Relaxed crystal structures

Pt2Sn4Bi3 (R-3m), relaxed in r2SCAN:
{"group": "R-3m", "cell": {"a": 4.553, "c": 40.407}, "sites": [["Bi", "3a", 0, 0, 0], ["Bi", "6c", 0, 0, 0.2862], ["Pt", "6c", 0, 0, 0.2108], ["Sn", "6c", 0, 0, 0.428], ["Sn", "6c", 0, 0, 0.1429]]}

Pt3Sn7Bi2 (P3m1), relaxed in r2SCAN:
{"group": "P3m1", "cell": {"a": 4.559, "c": 16.844}, "sites": [["Sn", "1a", 0, 0, 0], ["Sn", "1b", "1/3", "2/3", 0.1061], ["Pt", "1a", 0, 0, 0.1686], ["Sn", "1c", "2/3", "1/3", 0.2211], ["Sn", "1a", 0, 0, 0.3322], ["Pt", "1c", "2/3", "1/3", 0.3877], ["Sn", "1b", "1/3", "2/3", 0.444], ["Sn", "1c", "2/3", "1/3", 0.5554], ["Pt", "1b", "1/3", "2/3", 0.6063], ["Sn", "1a", 0, 0, 0.6754], ["Bi", "1b", "1/3", "2/3", 0.7836], ["Bi", "1c", "2/3", "1/3", 0.9056]]}

Au3In3Sn4Bi2 (P3m1), relaxed in r2SCAN:
{"group": "P3m1", "cell": {"a": 4.65, "c": 17.047}, "sites": [["Sn", "1a", 0, 0, 0], ["Sn", "1b", "1/3", "2/3", 0.1038], ["Au", "1a", 0, 0, 0.1705], ["In", "1c", "2/3", "1/3", 0.2237], ["Sn", "1a", 0, 0, 0.3373], ["Au", "1c", "2/3", "1/3", 0.3934], ["In", "1b", "1/3", "2/3", 0.4518], ["In", "1c", "2/3", "1/3", 0.5619], ["Au", "1b", "1/3", "2/3", 0.6162], ["Sn", "1a", 0, 0, 0.6849], ["Bi", "1b", "1/3", "2/3", 0.7952], ["Bi", "1c", "2/3", "1/3", 0.9062]]}

PtAuSn5Bi2 (R3m), relaxed in r2SCAN:
{"group": "R3m", "cell": {"a": 4.62, "c": 39.681}, "sites": [["Sn", "3a", 0, 0, 0], ["Sn", "3a", 0, 0, 0.7111], ["Pt", "3a", 0, 0, 0.0712], ["Sn", "3a", 0, 0, 0.4246], ["Sn", "3a", 0, 0, 0.1403], ["Au", "3a", 0, 0, 0.4962], ["Sn", "3a", 0, 0, 0.8661], ["Bi", "3a", 0, 0, 0.5743], ["Bi", "3a", 0, 0, 0.2962]]}

MgAu2Sn3Bi3 (R3m), relaxed in r2SCAN:
{"group": "R3m", "cell": {"a": 4.465, "c": 43.586}, "sites": [["Bi", "3a", 0, 0, 0], ["Bi", "3a", 0, 0, 0.2924], ["Bi", "3a", 0, 0, 0.7199], ["Au", "3a", 0, 0, 0.2093], ["Au", "3a", 0, 0, 0.79], ["Sn", "3a", 0, 0, 0.4278], ["Sn", "3a", 0, 0, 0.5724], ["Mg", "3a", 0, 0, 0.1447], ["Sn", "3a", 0, 0, 0.8537]]}

MgAu2Sn3Bi3 (R3m), relaxed in r2SCAN:
{"group": "R3m", "cell": {"a": 4.673, "c": 41.618}, "sites": [["Mg", "3a", 0, 0, 0], ["Au", "3a", 0, 0, 0.3673], ["Au", "3a", 0, 0, 0.6349], ["Sn", "3a", 0, 0, 0.707], ["Sn", "3a", 0, 0, 0.2947], ["Sn", "3a", 0, 0, 0.4345], ["Bi", "3a", 0, 0, 0.1329], ["Bi", "3a", 0, 0, 0.8575], ["Bi", "3a", 0, 0, 0.5613]]}
